Relaxed structures: Pnma GeSe(001) on Pa-3 FeS2(100)

2 cells of GeSe(001) on 3 of FeS2(100), with [010] along [011]; the film is strained by +4.8% and +0.7% in the plane and −1.7% along its normal. The learned potential PET-MAD placed the film on the substrate, for up to three pairs of terminations. DFT then relaxed up to 6 Å on each side of the interface, with the rest of the substrate held and the rest of the film rigid, and the same atoms of each slab alone.

The interface (54 Fe, 40 Ge, 108 S and 40 Se atoms), relaxed in r2SCAN+rVV10:
242
Lattice="5.3892 5.3892 0 -10.7784 5.3892 0 0 0 60.48" pbc="T T F"
S -0.646 2.061 6.766
S -7.442 4.755 6.769
S -2.053 4.755 6.769
S 3.337 4.755 6.769
S -6.035 7.45 6.766
S -0.646 7.45 6.766
Fe -0.049 0.066 7.486
Fe -2.644 2.758 7.486
Fe 2.745 2.758 7.486
Fe -5.438 5.455 7.486
Fe -0.049 5.455 7.486
Fe -2.644 8.147 7.486
S -4.759 3.357 7.903
S 0.63 3.357 7.903
S -8.715 6.05 7.905
S -3.325 6.05 7.905
S 2.064 6.05 7.905
S -4.759 8.746 7.903
S -0.619 0.629 9.437
S -2.073 3.322 9.437
S 3.316 3.322 9.437
S -6.009 6.018 9.437
S -0.619 6.018 9.437
S -2.073 8.711 9.437
Fe -0.005 2.689 10.049
Fe -8.074 5.382 10.05
Fe -2.685 5.382 10.05
Fe 2.704 5.382 10.05
Fe -5.394 8.078 10.049
Fe -0.005 8.078 10.049
S -3.321 2.064 10.665
S -4.76 4.759 10.665
S 0.629 4.759 10.665
S -8.711 7.453 10.665
S -3.321 7.453 10.665
S -4.76 10.148 10.665
S -0.619 2.075 12.109
S -7.465 4.77 12.109
S -2.076 4.77 12.109
S 3.314 4.77 12.109
S -6.008 7.465 12.109
S -0.619 7.465 12.109
Fe 0 0 12.728
Fe -2.695 2.695 12.728
Fe 2.695 2.695 12.728
Fe -5.389 5.389 12.728
Fe 0 5.389 12.728
Fe -2.695 8.084 12.728
S -4.77 3.314 13.347
S 0.619 3.314 13.347
S -8.703 6.008 13.347
S -3.314 6.008 13.347
S 2.075 6.008 13.347
S -4.77 8.703 13.347
S -0.619 0.619 14.803
S -2.075 3.314 14.803
S 3.314 3.314 14.803
S -6.008 6.008 14.803
S -0.619 6.008 14.803
S -2.075 8.703 14.803
Fe -5.389 2.695 15.423
Fe 0 2.695 15.423
Fe -8.084 5.389 15.423
Fe -2.695 5.389 15.423
Fe 2.695 5.389 15.423
Fe -5.389 8.084 15.423
S -3.314 2.075 16.042
S 2.075 2.075 16.042
S -4.77 4.77 16.042
S 0.619 4.77 16.042
S -3.314 7.465 16.042
S -4.77 10.159 16.042
S -0.619 2.075 17.498
S -7.465 4.77 17.498
S -2.076 4.77 17.498
S 3.314 4.77 17.498
S -6.008 7.465 17.498
S -0.619 7.465 17.498
Fe 0 0 18.117
Fe -2.695 2.695 18.117
Fe 2.695 2.695 18.117
Fe -5.389 5.389 18.117
Fe 0 5.389 18.117
Fe -2.695 8.084 18.117
S -4.77 3.314 18.736
S 0.619 3.314 18.736
S -8.703 6.008 18.736
S -3.314 6.008 18.736
S 2.075 6.008 18.736
S -4.77 8.703 18.736
S -0.619 0.619 20.193
S -2.075 3.314 20.193
S 3.314 3.314 20.193
S -6.008 6.008 20.193
S -0.619 6.008 20.193
S -2.075 8.703 20.193
Fe -5.389 2.695 20.812
Fe 0 2.695 20.812
Fe -8.084 5.389 20.812
Fe -2.695 5.389 20.812
Fe 2.695 5.389 20.812
Fe -5.389 8.084 20.812
S -3.314 2.075 21.431
S 2.075 2.075 21.431
S -4.77 4.77 21.431
S 0.619 4.77 21.431
S -3.314 7.465 21.431
S -4.77 10.159 21.431
S -0.619 2.075 22.887
S -7.465 4.77 22.887
S -2.076 4.77 22.887
S 3.314 4.77 22.887
S -6.008 7.465 22.887
S -0.619 7.465 22.887
Fe 0 0 23.506
Fe -2.695 2.695 23.506
Fe 2.695 2.695 23.506
Fe -5.389 5.389 23.506
Fe 0 5.389 23.506
Fe -2.695 8.084 23.506
S -4.77 3.314 24.125
S 0.619 3.314 24.125
S -8.703 6.008 24.125
S -3.314 6.008 24.125
S 2.075 6.008 24.125
S -4.77 8.703 24.125
S -0.622 0.621 25.58
S -2.07 3.318 25.572
S 3.316 3.319 25.582
S -6.015 6.012 25.572
S -0.625 6.015 25.571
S -2.071 8.707 25.569
Fe -5.387 2.698 26.203
Fe -0.004 2.69 26.193
Fe -8.081 5.383 26.192
Fe -2.698 5.39 26.2
Fe 2.696 5.391 26.211
Fe -5.394 8.079 26.194
S -3.321 2.071 26.811
S 2.07 2.074 26.807
S -4.763 4.766 26.817
S 0.623 4.766 26.805
S -3.318 7.455 26.811
S -4.773 10.152 26.814
S -0.636 2.045 28.312
S -7.434 4.727 28.286
S -2.077 4.748 28.321
S -6.026 7.437 28.3
S -0.624 7.442 28.333
S 3.325 4.752 28.369
Fe -2.743 2.647 28.786
Fe -5.351 5.339 28.803
Fe 0.03 5.343 28.772
Fe -2.725 8.024 28.79
Fe 2.657 2.666 28.874
Fe -5.34 10.731 28.877
S 0.602 3.38 29.449
S -8.687 6.015 29.448
S -4.747 3.363 29.513
S -3.32 6.048 29.515
S 2.025 6.063 29.477
S -4.754 8.675 29.458
Ge 0.11 0.121 31.241
Ge -7.73 8.141 31.172
Se -6.176 6.486 32.147
Se -3.558 9.327 32.255
Se 1.008 2.054 32.582
Ge -0.835 3.842 32.7
Se 3.584 4.724 32.664
Ge 1.769 6.571 32.741
Ge -5.061 8.054 33.917
Ge -7.743 5.435 33.957
Se -2.133 2.448 34.432
Se -6.002 3.61 34.384
Se -3.285 6.302 34.38
Se 0.501 5.14 34.464
Ge -0.35 0.66 35.137
Ge 2.317 3.36 35.136
Ge -4.47 4.779 36.1
Ge -1.772 7.475 36.107
Se 0.778 2.211 36.828
Se 3.474 4.912 36.806
Se -6.221 6.524 36.82
Se -3.526 9.219 36.82
Ge -0.988 3.986 37.31
Ge 1.706 6.681 37.31
Ge -7.723 5.329 38.531
Ge -5.029 8.024 38.531
Se -2.179 2.486 39.02
Se 0.516 5.181 39.02
Se -5.939 3.56 39.073
Se -3.244 6.255 39.073
Ge -0.389 0.721 39.549
Ge 2.306 3.416 39.549
Ge -4.436 4.758 40.78
Ge -1.741 7.453 40.78
Se 0.798 2.219 41.26
Se 3.493 4.913 41.26
Se -6.221 6.524 41.312
Se -3.526 9.219 41.312
Ge -0.988 3.986 41.802
Ge 1.706 6.681 41.802
Ge -7.723 5.329 43.023
Ge -5.029 8.024 43.023
Se -2.179 2.486 43.511
Se 0.516 5.181 43.511
Se -5.939 3.56 43.565
Se -3.244 6.255 43.565
Ge -0.389 0.721 44.041
Ge 2.306 3.416 44.041
Ge -4.436 4.758 45.272
Ge -1.741 7.453 45.272
Se 0.798 2.219 45.751
Se 3.493 4.913 45.751
Se -6.221 6.524 45.804
Se -3.526 9.219 45.804
Ge -0.988 3.986 46.293
Ge 1.706 6.681 46.293
Ge -7.723 5.329 47.514
Ge -5.029 8.024 47.514
Se -2.179 2.486 48.003
Se 0.516 5.181 48.003
Se -5.939 3.56 48.056
Se -3.244 6.255 48.056
Ge -0.424 0.742 48.692
Ge 2.27 3.437 48.692
Ge -4.378 4.693 49.725
Ge -1.683 7.388 49.725
Se 0.738 2.273 50.387
Se 3.432 4.968 50.387
Se -6.172 6.481 50.37
Se -3.478 9.175 50.37
Ge -1.043 4.053 50.879
Ge 1.652 6.747 50.879
Ge -7.654 5.266 52.05
Ge -4.959 7.961 52.05
Se -5.842 3.458 52.412
Se -3.148 6.152 52.412
Se -2.207 2.524 52.582
Se 0.487 5.218 52.582
Ge -3.792 4.101 53.794
Ge -1.097 6.795 53.794

The strained slab of Pnma GeSe(001) alone (40 Ge and 40 Se atoms), relaxed in r2SCAN+rVV10:
80
Lattice="5.3892 5.3892 0 -10.7784 5.3892 0 0 0 35.84" pbc="T T F"
Ge -10.559 5.479 6.556
Ge -7.864 8.174 6.557
Se -6.273 6.582 7.739
Se -3.578 9.276 7.738
Se 0.891 2.112 7.973
Se 3.586 4.807 7.973
Ge -0.924 3.928 8.262
Ge 1.77 6.623 8.262
Ge -7.813 5.426 9.46
Ge -5.118 8.121 9.46
Se -6.036 3.648 9.916
Se -3.342 6.341 9.916
Se -2.164 2.473 9.962
Se 0.531 5.167 9.962
Ge -0.36 0.671 10.607
Ge 2.335 3.365 10.607
Ge -4.5 4.804 11.628
Ge -1.805 7.499 11.626
Se 0.76 2.244 12.287
Se 3.455 4.938 12.287
Se -6.25 6.552 12.313
Se -3.556 9.246 12.313
Ge -1.018 4.013 12.803
Ge 1.676 6.708 12.803
Ge -7.753 5.356 14.023
Ge -5.058 8.051 14.023
Se -2.208 2.513 14.512
Se 0.486 5.208 14.512
Se -5.969 3.587 14.565
Se -3.274 6.282 14.565
Ge -0.419 0.749 15.042
Ge 2.276 3.443 15.042
Ge -4.466 4.785 16.272
Ge -1.771 7.48 16.272
Se 0.769 2.246 16.752
Se 3.463 4.941 16.752
Se -6.25 6.552 16.805
Se -3.556 9.246 16.805
Ge -1.018 4.013 17.294
Ge 1.676 6.708 17.294
Ge -7.753 5.356 18.515
Ge -5.058 8.051 18.515
Se -2.208 2.513 19.004
Se 0.486 5.208 19.004
Se -5.969 3.587 19.057
Se -3.274 6.282 19.057
Ge -0.419 0.749 19.534
Ge 2.276 3.443 19.534
Ge -4.466 4.785 20.764
Ge -1.771 7.48 20.764
Se 0.769 2.246 21.244
Se 3.463 4.941 21.244
Se -6.25 6.552 21.296
Se -3.556 9.246 21.296
Ge -1.018 4.013 21.786
Ge 1.676 6.708 21.786
Ge -7.753 5.356 23.007
Ge -5.058 8.051 23.007
Se -2.208 2.513 23.496
Se -5.969 3.587 23.549
Se 0.486 5.208 23.496
Se -3.274 6.282 23.549
Ge -0.454 0.769 24.184
Ge 2.24 3.464 24.184
Ge -4.408 4.721 25.217
Ge -1.713 7.415 25.217
Se 0.708 2.3 25.879
Se 3.402 4.995 25.879
Se -6.202 6.508 25.862
Se -3.507 9.203 25.862
Ge -1.072 4.08 26.371
Ge 1.622 6.774 26.371
Ge -7.684 5.293 27.542
Ge -4.989 7.988 27.542
Se -5.872 3.485 27.904
Se -3.178 6.179 27.904
Se -2.237 2.551 28.074
Se 0.457 5.246 28.074
Ge -3.822 4.128 29.286
Ge -1.127 6.822 29.286
